Relaxed structures from a DFT study of interstitial H near the interface of Al2O3 on Al0.25Ga0.75N(0001)

They can include metastable forms and reference structures, such as a clean host or a free molecule. Learned potentials proposed many of the starting structures, and made any amorphous part.

A periodic cell (Al71Ga56H5N75O79, net moment 1 μB), relaxed in r2SCAN:
286
Lattice="11.4785 0 0 -0.4415 11.47 0 -0.3357 -0.4538 23.5157" pbc="T T T"
N 3.493 0.897 0.001
N 5.575 3.187 0.03
N 8.718 2.404 0.142
N 2.527 4.004 0.119
N 10.945 4.804 0.104
N 7.84 5.501 0.061
N 0.798 10.096 0.052
N 0.353 1.7 0.173
N 4.709 6.295 0.2
N 6.92 8.596 0.18
N 3.952 9.328 0.241
N 6.533 0.168 0.306
N 1.734 7.083 0.271
N 10.037 7.849 0.319
N 9.1 10.924 0.311
Al 5.177 1.467 0.714
Ga 2.179 2.183 0.717
Ga 10.468 3.018 0.738
Ga 7.346 3.726 0.681
Ga 2.577 10.632 0.73
Ga 4.319 4.47 0.765
Ga 1.215 5.256 0.8
Ga 9.566 6.005 0.805
Ga 6.536 6.768 0.779
Al 3.484 7.577 0.841
Ga 0.35 8.351 0.834
Ga 10.941 11.359 0.765
Al 8.278 0.726 0.87
Ga 8.664 9.097 0.894
Al 5.665 9.84 0.853
N 5.183 1.406 2.658
N 2.149 2.169 2.697
N 10.502 2.985 2.692
N 7.395 3.735 2.68
N 4.311 4.497 2.725
N 6.517 6.805 2.735
N 3.39 7.564 2.73
N 5.66 9.898 2.741
N 2.57 10.681 2.68
N 10.927 11.395 2.698
N 8.237 0.691 2.751
N 1.231 5.304 2.752
N 9.605 6.02 2.757
N 0.388 8.303 2.789
N 8.723 9.095 2.812
Al 6.503 0.19 3.334
Al 3.466 0.947 3.321
Ga 0.345 1.72 3.34
Ga 8.727 2.483 3.349
Ga 5.639 3.205 3.317
Ga 2.543 3.98 3.341
Ga 3.865 9.37 3.334
Ga 0.8 10.117 3.268
Ga 10.941 4.756 3.38
Ga 7.826 5.508 3.357
Ga 4.746 6.29 3.354
Al 1.68 7.039 3.381
Ga 10.058 7.806 3.391
Ga 6.95 8.585 3.404
Ga 9.162 10.899 3.375
H 1.603 0.162 4.734
N 0.944 10.695 5.105
N 6.525 0.182 5.237
N 3.474 0.947 5.255
N 0.292 1.789 5.315
N 8.777 2.481 5.312
N 5.656 3.236 5.276
N 2.551 3.976 5.294
N 10.915 4.721 5.342
N 7.797 5.543 5.311
N 4.792 6.324 5.312
N 1.674 6.985 5.272
N 10 7.809 5.335
N 3.841 9.385 5.292
N 9.161 10.838 5.336
N 6.988 8.565 5.357
Ga 8.278 0.685 5.924
Ga 5.211 1.461 5.907
Ga 7.414 3.74 5.921
Ga 4.321 4.516 5.89
Ga 9.583 6.016 5.93
Al 6.526 6.809 5.911
Ga 3.413 7.58 5.92
Al 8.737 9.08 5.936
Ga 5.639 9.869 5.912
Al 2.631 10.67 5.939
Ga 11.316 -0.016 5.988
Ga 2.109 2.211 5.95
Al 10.488 2.989 5.954
Ga 1.22 5.23 5.958
Ga 0.33 8.255 5.987
N 4.269 4.491 7.835
N 6.532 6.803 7.801
N 8.75 9.091 7.834
N 2.566 10.598 7.824
N -0.064 -0.058 7.925
N 8.286 0.7 7.886
N 5.166 1.444 7.86
N 2.059 2.22 7.927
N 10.493 2.902 7.867
N 7.437 3.694 7.877
N 1.25 5.207 7.937
N 9.607 5.999 7.875
N 3.427 7.616 7.876
N 5.58 9.872 7.863
N 0.333 8.264 7.956
Ga 5.628 3.234 8.447
Ga 4.757 6.295 8.418
Ga 6.958 8.614 8.445
Ga 6.502 0.188 8.507
Ga 3.398 0.918 8.514
Al 0.329 1.687 8.547
Al 8.747 2.443 8.471
Al 2.575 3.961 8.487
Ga 10.903 4.715 8.519
Ga 7.833 5.516 8.478
Ga 1.685 7.027 8.534
Ga 10.036 7.774 8.536
Al 3.854 9.367 8.477
Ga 0.801 10.068 8.524
Ga 9.186 10.874 8.513
N 4.767 6.274 10.339
N 8.775 2.458 10.356
N 5.603 3.266 10.384
N 2.655 3.971 10.398
N 7.809 5.529 10.427
N 6.933 8.693 10.38
N 3.853 9.408 10.373
N 6.459 0.199 10.469
N 3.368 0.883 10.484
N 0.302 1.676 10.496
N 10.874 4.689 10.492
N 1.698 7.015 10.507
N 10.047 7.75 10.48
N 0.848 10.038 10.498
N 9.211 10.877 10.456
Ga 7.404 3.708 10.925
Ga 1.235 5.188 10.904
Ga 5.123 1.509 11.033
Al 4.383 4.558 10.992
Ga 6.501 6.859 10.966
Ga 3.497 7.592 10.986
Ga 8.739 9.102 11.016
Al 5.592 9.902 10.995
Ga 8.276 0.677 11.075
Ga 2.084 2.22 11.07
Al 10.457 2.922 11.053
Ga 0.336 8.248 11.145
Al 2.549 10.592 11.114
Ga -0.06 -0.192 11.186
Ga 9.535 5.999 11.19
H 8.302 0.676 12.608
O 1.168 4.98 12.733
O 6.6 7.337 12.733
O 5.339 9.9 12.736
O 7.34 3.361 12.758
O 4.745 4.763 12.752
O 3.878 7.475 12.787
O 9.062 8.96 12.838
O 4.735 2.022 12.853
O 10.408 2.968 12.88
O 2.591 10.781 12.911
O 1.871 2.414 12.992
O 9 6.098 13.02
O -0.245 10.723 12.991
O 0.232 7.872 13.053
Al 5.693 3.387 13.63
Al 8.157 7.639 13.567
Al 0.517 3.553 13.675
Al 5.324 8.285 13.703
Al 8.764 2.848 13.756
Al 3.99 6.027 13.809
Al 0.837 6.37 13.788
Al 4.169 10.729 13.835
Al 3.32 2.167 13.99
Al 10.575 9.188 13.953
Al 1.141 11.157 14.187
O 8.689 1.277 14.628
O -0.363 5.35 14.605
O 2.406 6.171 14.659
O 5.546 0.397 14.819
O 4.142 3.545 14.842
Al 9.335 5.698 14.806
O 6.965 8.556 14.763
O 5.104 6.766 14.926
O 4.243 9.3 14.87
O 3.097 0.691 15.001
O 9.602 7.597 14.993
O 0.439 0.804 15.058
O 6.684 2.911 15.091
O 9.03 3.946 15.064
O 0.752 9.652 15.124
O 9.478 10.19 15.126
Al 10.168 0.444 15.262
Al 7.044 1.085 15.44
O 0.868 3.353 15.407
O 7.526 5.848 15.53
Al 8.003 9.543 15.85
Al 6.51 7.229 16.018
Al 7.497 4.135 16.187
Al -0.112 4.741 16.335
Al 4.51 0.757 16.357
Al 2.355 6.355 16.427
O 7.266 11.011 16.415
Al 0.556 1.928 16.555
Al 4.349 3.869 16.585
Al 4.03 9.031 16.56
O 2.514 8.104 16.739
O 10.311 1.28 16.785
O 9.748 5.692 16.824
Al 0.991 9.12 16.775
O 0.739 6.144 16.887
Al 9.65 7.475 16.911
O 6.147 1.342 17.042
O 7.988 8.169 16.988
O 3.813 2.273 17.13
O 5.929 4.426 17.229
O 5.31 7.948 17.224
O 3.267 5.119 17.292
O 10.809 8.781 17.301
O 3.95 10.663 17.298
O -0.209 3.411 17.552
O 8.486 3.704 17.672
Al 7.159 0.294 17.938
O 1.511 1.325 17.993
Al 9.61 2.387 17.953
O 1.571 9.813 18.363
Al 9.076 5.25 18.559
O 8.483 1.113 18.654
Al 3.268 2.24 18.812
O 9.725 7.123 18.867
Al 5.064 7.581 18.945
Al 10.272 9.208 18.976
Al 1.517 -0.08 19.1
Al 5.887 4.549 19.051
O 5.897 10.706 19.088
O 2.102 3.595 19.207
Al 2.922 5.223 19.242
O 8.676 10.023 19.202
Al 4.082 10.573 19.214
O -0.636 10.923 19.181
Al 0.276 3.365 19.335
O 4.644 5.919 19.304
O 3.742 8.733 19.263
O 1.686 6.566 19.358
O 3.399 0.532 19.47
O 10.556 2.063 19.483
O 4.786 3.193 19.525
O 10.64 4.845 19.499
Al 1.945 8.369 19.522
Al 9.843 0.393 19.56
O 7.524 5.129 19.572
Al -0.181 6.577 19.69
Al 7.103 9.597 19.711
O 6.498 8.003 19.798
O 0.12 8.433 19.951
O 1.58 -0.341 21.015
O 6.703 1.99 21.211
O 0.541 3.526 21.217
O 3.035 5.042 21.173
O 3.982 10.533 21.186
O 9.283 0.527 21.284
O 2.046 8.59 21.342
O 3.397 2.211 21.42
Al 5.219 2.854 21.413
O 5.787 4.678 21.416
Al 3.18 0.383 21.539
O 8.925 3.767 21.465
Al 7.583 5.048 21.509
O 10.817 6.293 21.455
O 7.218 9.675 21.483
O 8.014 6.843 21.599
O 4.82 7.555 21.587
O 10.01 9.198 21.608
Al 0.469 9.519 21.618
Al 10.585 4.468 21.702
Al 6.619 7.99 21.749
Al 8.323 2.038 21.76
Al 2.232 3.559 21.753
Al 4.462 5.812 21.848
Al 3.671 8.921 21.893
Al 9.623 7.461 22.007
Al 8.73 10.393 22.011
H 0.019 1.243 22.667
H 6.226 -0.308 22.795
H 1.365 6.648 22.765

A periodic cell (Al71Ga56H5N75O79, net moment 1 μB), relaxed in r2SCAN:
286
Lattice="11.4785 0 0 -0.4415 11.47 0 -0.3357 -0.4538 23.5157" pbc="T T T"
N 3.491 0.884 0.004
N 5.574 3.175 0.027
N 8.718 2.396 0.14
N 2.527 3.993 0.115
N 10.945 4.794 0.102
N 7.838 5.491 0.055
N 0.797 10.086 0.052
N 0.353 1.684 0.181
N 4.709 6.286 0.193
N 6.916 8.59 0.176
N 3.949 9.323 0.243
N 6.531 0.162 0.306
N 1.738 7.071 0.259
N 10.031 7.839 0.313
N 9.105 10.92 0.317
Al 5.173 1.457 0.715
Ga 2.179 2.174 0.713
Ga 10.469 3.006 0.735
Ga 7.344 3.717 0.677
Ga 2.571 10.621 0.733
Ga 4.32 4.46 0.757
Ga 1.216 5.245 0.792
Ga 9.564 5.993 0.796
Ga 6.535 6.759 0.77
Al 3.487 7.568 0.831
Ga 0.349 8.332 0.81
Al 5.664 9.834 0.849
Ga 10.945 11.343 0.776
Al 8.276 0.72 0.869
Ga 8.66 9.09 0.886
N 5.167 1.39 2.663
N 2.147 2.159 2.696
N 10.509 2.966 2.694
N 7.391 3.724 2.678
N 4.31 4.486 2.718
N 1.235 5.297 2.749
N 6.516 6.796 2.728
N 3.394 7.557 2.722
N 5.657 9.891 2.738
N 2.551 10.662 2.704
N 10.939 11.365 2.73
N 8.233 0.683 2.75
N 9.603 6.007 2.753
N 0.383 8.275 2.766
N 8.718 9.089 2.806
Al 6.497 0.182 3.332
Al 3.447 0.93 3.322
Ga 0.354 1.7 3.339
Ga 8.727 2.476 3.347
Ga 5.634 3.193 3.312
Ga 2.545 3.969 3.334
Ga 7.823 5.498 3.349
Ga 4.749 6.277 3.345
Ga 3.872 9.357 3.336
Ga 0.796 10.072 3.253
Ga 10.944 4.744 3.369
Al 1.686 7.032 3.354
Ga 10.051 7.797 3.358
Ga 6.945 8.574 3.397
Ga 9.151 10.89 3.377
H 1.07 11.271 4.944
N 6.512 0.179 5.235
N 3.408 0.89 5.254
N 0.302 1.718 5.316
N 8.782 2.479 5.31
N 5.645 3.217 5.274
N 2.543 3.976 5.291
N 10.927 4.714 5.334
N 7.808 5.547 5.306
N 4.794 6.312 5.305
N 1.668 7.054 5.26
N 10.033 7.854 5.318
N 3.86 9.374 5.295
N 0.87 10.308 5.277
N 9.139 10.837 5.338
N 6.992 8.556 5.351
Ga 8.259 0.695 5.93
Ga 5.183 1.442 5.905
Al 10.497 2.972 5.948
Ga 7.413 3.737 5.918
Ga 4.32 4.506 5.891
Ga 9.595 6.019 5.92
Al 6.528 6.804 5.91
Ga 3.442 7.575 5.923
Al 8.721 9.086 5.936
Ga 5.653 9.865 5.919
Ga 11.258 -0.024 6.035
Ga 2.097 2.201 5.958
Ga 1.224 5.246 5.95
Ga 0.319 8.233 5.959
Al 2.664 10.629 5.98
N 4.271 4.497 7.834
N 6.535 6.81 7.798
N 8.753 9.105 7.83
N 2.581 10.608 7.847
N 8.283 0.711 7.89
N 5.161 1.45 7.856
N 2.057 2.232 7.932
N 10.498 2.91 7.86
N 7.442 3.704 7.873
N 1.255 5.235 7.924
N 9.622 6.023 7.861
N 3.437 7.628 7.873
N 0.354 8.338 7.872
N 5.588 9.879 7.868
N -0.07 -0.042 7.951
Ga 5.632 3.241 8.447
Ga 4.763 6.299 8.422
Ga 6.5 0.197 8.514
Ga 3.402 0.936 8.531
Al 8.749 2.454 8.471
Al 2.575 3.977 8.488
Ga 10.909 4.727 8.513
Ga 7.843 5.528 8.474
Ga 1.689 7.057 8.518
Ga 10.052 7.801 8.519
Ga 6.962 8.617 8.451
Al 3.87 9.374 8.495
Ga 9.175 10.886 8.533
Al 0.33 1.707 8.564
Ga 0.814 10.109 8.552
N 4.771 6.283 10.34
N 8.78 2.469 10.355
N 5.608 3.274 10.384
N 2.658 3.985 10.397
N 7.817 5.541 10.423
N 6.941 8.7 10.384
N 3.861 9.417 10.384
N 6.462 0.208 10.476
N 3.37 0.894 10.495
N 0.304 1.689 10.505
N 10.878 4.7 10.484
N 1.694 7.036 10.488
N 10.066 7.766 10.461
N 0.854 10.052 10.509
N 9.211 10.887 10.469
Ga 7.409 3.721 10.926
Ga 1.237 5.204 10.897
Ga 5.127 1.519 11.044
Al 4.387 4.566 10.993
Ga 6.507 6.865 10.967
Ga 3.498 7.598 10.988
Ga 8.747 9.108 11.017
Al 5.601 9.91 11.003
Ga 8.277 0.692 11.081
Ga 2.086 2.236 11.079
Al 10.459 2.936 11.057
Al 2.557 10.603 11.126
Ga -0.059 -0.177 11.2
Ga 9.545 6.012 11.185
Ga 0.343 8.262 11.159
H 8.302 0.704 12.614
O 1.169 4.994 12.727
O 6.602 7.339 12.735
O 5.347 9.902 12.742
O 7.342 3.37 12.76
O 4.749 4.769 12.752
O 3.875 7.475 12.79
O 9.069 8.959 12.837
O 4.737 2.031 12.862
O 10.41 2.978 12.881
O 2.597 10.786 12.921
O 1.872 2.429 12.998
O 9.004 6.105 13.018
O -0.241 10.726 12.999
O 0.236 7.879 13.061
Al 5.696 3.396 13.632
Al 8.159 7.642 13.567
Al 0.517 3.568 13.678
Al 5.325 8.284 13.706
Al 8.765 2.849 13.756
Al 3.989 6.026 13.812
Al 0.839 6.376 13.791
Al 4.176 10.729 13.838
Al 3.32 2.178 13.997
Al 10.577 9.192 13.959
Al 1.145 11.163 14.195
O 8.69 1.281 14.633
O -0.36 5.35 14.604
O 2.406 6.171 14.664
O 5.545 0.399 14.823
O 4.143 3.559 14.845
Al 9.337 5.699 14.803
O 6.967 8.557 14.765
O 5.105 6.766 14.927
O 4.245 9.3 14.872
O 3.094 0.703 15.008
O 9.605 7.598 14.996
O 0.438 0.807 15.062
O 6.684 2.913 15.094
O 9.031 3.948 15.064
O 0.755 9.657 15.13
O 9.477 10.192 15.129
Al 10.167 0.446 15.265
Al 7.043 1.088 15.443
O 0.868 3.357 15.41
O 7.527 5.849 15.53
Al 8.002 9.544 15.854
Al 6.512 7.229 16.019
Al 7.499 4.137 16.188
Al -0.113 4.741 16.337
Al 4.508 0.759 16.359
Al 2.353 6.355 16.431
O 7.265 11.012 16.418
Al 0.556 1.929 16.556
Al 4.35 3.873 16.589
Al 4.03 9.03 16.562
O 2.514 8.103 16.743
O 10.312 1.278 16.79
O 9.748 5.691 16.825
Al 0.993 9.12 16.779
O 0.738 6.144 16.89
Al 9.651 7.474 16.911
O 6.146 1.344 17.045
O 7.989 8.168 16.99
O 3.814 2.276 17.13
O 5.93 4.429 17.232
O 5.311 7.947 17.226
O 3.268 5.121 17.298
O 10.81 8.779 17.302
O 3.95 10.663 17.299
O -0.21 3.41 17.553
O 8.486 3.702 17.672
Al 7.158 0.295 17.94
O 1.512 1.325 17.994
Al 9.609 2.385 17.955
O 1.572 9.812 18.366
Al 9.076 5.248 18.559
O 8.482 1.112 18.657
Al 3.266 2.237 18.811
O 9.725 7.121 18.869
Al 5.064 7.579 18.945
Al 10.272 9.205 18.976
Al 1.518 -0.082 19.101
Al 5.887 4.545 19.055
O 5.897 10.705 19.09
O 2.101 3.592 19.207
Al 2.921 5.221 19.243
O 8.676 10.021 19.202
Al 4.081 10.571 19.214
O -0.635 10.92 19.181
Al 0.276 3.36 19.335
O 4.645 5.917 19.31
O 3.742 8.73 19.263
O 1.686 6.564 19.36
O 3.398 0.528 19.47
O 10.556 2.059 19.483
O 4.785 3.188 19.524
O 10.64 4.841 19.5
Al 1.946 8.367 19.521
Al 9.844 0.389 19.56
O 7.525 5.127 19.571
Al -0.18 6.574 19.69
Al 7.103 9.598 19.713
O 6.497 8.004 19.799
O 0.12 8.431 19.951
O 1.579 -0.345 21.016
O 6.704 1.982 21.208
O 0.54 3.52 21.215
O 3.033 5.036 21.171
O 3.982 10.529 21.186
O 9.286 0.522 21.285
O 2.046 8.587 21.342
O 3.397 2.202 21.421
Al 5.219 2.845 21.409
O 5.787 4.67 21.411
Al 3.18 0.376 21.538
O 8.924 3.761 21.462
Al 7.582 5.041 21.506
O 10.817 6.289 21.455
O 7.222 9.672 21.486
O 8.011 6.837 21.596
O 4.818 7.552 21.586
O 10.01 9.193 21.609
Al 0.468 9.514 21.614
Al 2.231 3.551 21.748
Al 10.584 4.462 21.697
Al 6.617 7.986 21.745
Al 8.324 2.032 21.757
Al 4.462 5.806 21.839
Al 3.67 8.918 21.892
Al 9.619 7.455 22
Al 8.734 10.39 22.014
H 0.014 1.214 22.674
H 6.224 -0.31 22.795
H 1.376 6.63 22.753

A periodic cell (Al71Ga56H5N75O79, charge -1), relaxed in r2SCAN:
286
Lattice="11.4785 0 0 -0.4415 11.47 0 -0.3357 -0.4538 23.5157" pbc="T T T"
N 5.569 3.18 -0.001
N 2.521 4.001 0.1
N 10.949 4.792 0.133
N 7.838 5.489 0.069
N 0.804 10.092 0.069
N 0.321 1.675 0.156
N 8.706 2.397 0.152
N 4.707 6.31 0.179
N 6.918 8.59 0.181
N 6.547 0.146 0.269
N 1.73 7.075 0.29
N 10.04 7.839 0.334
N 3.941 9.338 0.262
N 9.109 10.915 0.329
Al 5.185 1.441 0.689
Ga 2.15 2.172 0.684
Ga 7.326 3.714 0.712
Ga 4.316 4.477 0.743
Ga 10.46 3 0.759
Ga 1.228 5.24 0.84
Ga 9.565 5.994 0.827
Ga 6.532 6.761 0.782
Ga 2.567 10.649 0.792
Ga 10.951 11.337 0.81
Al 8.275 0.713 0.88
Al 3.481 7.581 0.852
Ga 0.357 8.352 0.866
Ga 8.663 9.087 0.906
Al 5.663 9.836 0.862
N 5.229 1.33 2.581
N 2.051 2.146 2.614
N 10.477 2.969 2.709
N 7.344 3.712 2.703
N 4.32 4.562 2.664
N 6.526 6.801 2.736
N 3.388 7.584 2.738
N 5.664 9.877 2.747
N 2.56 10.729 2.748
N 8.245 0.67 2.758
N 1.252 5.282 2.783
N 9.603 6.004 2.776
N 0.396 8.308 2.805
N 8.721 9.082 2.821
N 10.933 11.354 2.751
Al 6.503 0.172 3.323
Ga 0.332 1.691 3.336
Ga 5.514 3.15 3.35
Ga 4.746 6.301 3.34
Al 3.473 1.085 3.377
Ga 8.695 2.477 3.355
Ga 2.615 3.888 3.367
Ga 10.958 4.737 3.383
Ga 7.811 5.479 3.36
Al 1.683 7.03 3.381
Ga 10.068 7.8 3.385
Ga 6.948 8.572 3.409
Ga 3.854 9.397 3.35
Ga 0.826 10.132 3.399
Ga 9.158 10.882 3.395
H 3.871 2.65 3.994
N 6.511 0.175 5.237
N 3.385 0.84 5.325
N 0.31 1.716 5.309
N 8.784 2.468 5.32
N 5.683 3.218 5.335
N 2.51 3.995 5.345
N 7.808 5.543 5.32
N 4.79 6.304 5.31
N 1.655 7.036 5.285
N 10.027 7.834 5.34
N 3.834 9.372 5.31
N 10.914 4.702 5.35
N 6.983 8.556 5.365
N 0.814 10.116 5.353
N 9.164 10.833 5.353
Ga 8.273 0.677 5.921
Ga 5.157 1.43 5.906
Ga 2.103 2.183 5.947
Al 10.504 2.949 5.945
Ga 7.428 3.732 5.934
Ga 4.314 4.488 5.891
Ga 9.598 6.021 5.918
Al 6.522 6.797 5.909
Ga 3.426 7.567 5.913
Ga 0.338 8.322 5.936
Al 8.728 9.081 5.932
Ga 5.623 9.866 5.912
Al 2.539 10.602 5.947
Ga 11.386 -0.084 5.957
Ga 1.206 5.258 5.961
N 4.268 4.49 7.845
N 6.529 6.801 7.803
N 8.749 9.091 7.833
N -0.062 -0.057 7.925
N 8.281 0.7 7.889
N 5.159 1.437 7.87
N 2.053 2.22 7.941
N 10.497 2.897 7.866
N 7.448 3.697 7.896
N 1.241 5.225 7.949
N 9.613 6.008 7.869
N 3.429 7.613 7.876
N 0.341 8.309 7.894
N 5.58 9.869 7.869
N 2.559 10.585 7.852
Ga 5.629 3.23 8.437
Ga 4.754 6.289 8.415
Ga 6.957 8.611 8.439
Ga 6.499 0.186 8.504
Ga 3.391 0.911 8.508
Al 0.329 1.682 8.544
Al 8.75 2.44 8.47
Al 2.568 3.964 8.477
Ga 10.901 4.713 8.508
Ga 7.838 5.52 8.473
Ga 1.674 7.049 8.511
Ga 10.054 7.786 8.507
Al 3.854 9.366 8.479
Ga 0.8 10.086 8.543
Ga 9.19 10.879 8.497
N 4.765 6.274 10.34
N 8.776 2.456 10.359
N 5.602 3.265 10.383
N 2.651 3.975 10.396
N 7.81 5.532 10.427
N 6.936 8.69 10.38
N 3.855 9.407 10.38
N 9.211 10.876 10.449
N 6.459 0.197 10.473
N 3.365 0.882 10.489
N 0.3 1.675 10.501
N 10.87 4.689 10.487
N 1.69 7.025 10.492
N 10.059 7.752 10.46
N 0.846 10.039 10.513
Ga 7.403 3.707 10.917
Ga 1.231 5.194 10.888
Ga 5.121 1.508 11.029
Al 4.381 4.556 10.985
Ga 6.5 6.858 10.961
Ga 3.493 7.59 10.979
Ga 8.745 9.1 11
Al 5.595 9.9 10.994
Ga 8.278 0.674 11.069
Ga 2.083 2.223 11.062
Al 10.456 2.923 11.05
Ga 0.336 8.252 11.148
Al 2.551 10.594 11.117
Ga -0.065 -0.189 11.186
Ga 9.537 6.002 11.177
H 8.312 0.675 12.604
O 1.161 4.986 12.723
O 6.597 7.331 12.731
O 5.341 9.896 12.737
O 7.337 3.363 12.757
O 4.74 4.759 12.75
O 3.872 7.472 12.785
O 9.063 8.955 12.826
O 4.733 2.021 12.857
O 10.407 2.969 12.879
O 2.592 10.781 12.919
O 1.87 2.419 12.99
O 9.003 6.101 13.014
O -0.25 10.723 12.994
O 0.231 7.872 13.056
Al 5.69 3.386 13.627
Al 8.156 7.639 13.559
Al 0.517 3.556 13.668
Al 5.321 8.28 13.7
Al 8.761 2.847 13.751
Al 3.986 6.023 13.805
Al 0.833 6.368 13.785
Al 4.172 10.723 13.835
Al 10.571 9.188 13.95
Al 3.317 2.17 13.991
Al 1.138 11.159 14.189
O 8.68 1.278 14.626
O -0.367 5.348 14.6
O 2.402 6.165 14.655
O 5.536 0.397 14.822
O 4.14 3.545 14.848
Al 9.332 5.698 14.802
O 6.963 8.553 14.758
O 5.1 6.762 14.923
O 4.244 9.296 14.871
O 3.086 0.701 15.009
O 9.598 7.599 14.99
O 0.43 0.806 15.051
O 6.677 2.911 15.093
O 9.024 3.946 15.058
O 0.749 9.655 15.125
O 9.47 10.19 15.12
Al 10.161 0.444 15.256
Al 7.036 1.085 15.441
O 0.866 3.353 15.401
O 7.521 5.845 15.526
Al 7.998 9.54 15.847
Al 6.507 7.227 16.015
Al 7.493 4.134 16.188
Al -0.115 4.738 16.332
Al 4.5 0.759 16.363
Al 2.352 6.353 16.423
O 7.259 11.006 16.412
Al 0.551 1.924 16.552
Al 4.35 3.868 16.593
Al 4.027 9.029 16.564
O 2.51 8.102 16.728
O 10.303 1.278 16.778
O 9.744 5.692 16.816
Al 0.988 9.118 16.775
O 0.736 6.143 16.876
Al 9.648 7.474 16.912
O 6.144 1.339 17.044
O 7.984 8.165 16.982
O 3.812 2.275 17.143
O 5.93 4.426 17.237
O 5.309 7.945 17.222
O 3.267 5.121 17.29
O 10.805 8.783 17.297
O 3.948 10.662 17.296
O -0.212 3.404 17.543
O 8.486 3.7 17.667
Al 7.156 0.288 17.937
O 1.499 1.311 17.979
Al 9.607 2.383 17.951
O 1.564 9.807 18.361
O 8.482 1.107 18.649
Al 9.076 5.249 18.556
Al 3.284 2.245 18.835
O 9.721 7.129 18.861
Al 5.064 7.584 18.947
Al 10.271 9.203 18.979
Al 1.514 -0.083 19.096
Al 5.891 4.552 19.068
O 5.896 10.701 19.088
O 2.097 3.594 19.198
Al 2.919 5.224 19.241
O 3.735 8.731 19.244
O 8.673 10.019 19.195
Al 4.077 10.569 19.218
O -0.641 10.92 19.18
Al 0.268 3.372 19.333
O 4.643 5.923 19.302
O 1.682 6.565 19.353
O 3.394 0.526 19.459
O 10.553 2.062 19.479
O 4.788 3.197 19.529
O 10.644 4.854 19.467
Al 1.941 8.368 19.528
Al 9.84 0.39 19.564
O 7.533 5.127 19.573
Al -0.187 6.574 19.693
Al 7.105 9.596 19.718
O 6.5 8.002 19.797
O 0.117 8.426 19.953
O 1.575 -0.349 21.008
O 6.714 2.006 21.192
O 0.534 3.538 21.208
O 3.036 5.043 21.16
O 3.974 10.528 21.178
O 9.281 0.522 21.288
O 2.046 8.587 21.345
O 3.384 2.206 21.396
Al 5.223 2.854 21.434
O 5.789 4.69 21.403
Al 3.17 0.377 21.546
O 8.935 3.766 21.474
Al 7.588 5.045 21.525
O 10.808 6.279 21.456
O 7.231 9.671 21.486
O 8.016 6.841 21.605
O 4.814 7.574 21.579
O 10.014 9.192 21.617
Al 0.472 9.518 21.64
Al 2.227 3.561 21.747
Al 10.589 4.461 21.748
Al 8.322 2.038 21.776
Al 4.459 5.825 21.838
Al 6.619 7.99 21.758
Al 3.661 8.931 21.92
Al 9.625 7.454 22.026
Al 8.739 10.39 22.03
H -0.059 1.19 22.651
H 6.271 -0.356 22.763
H 1.357 6.631 22.785
N 3.149 0.434 23.501
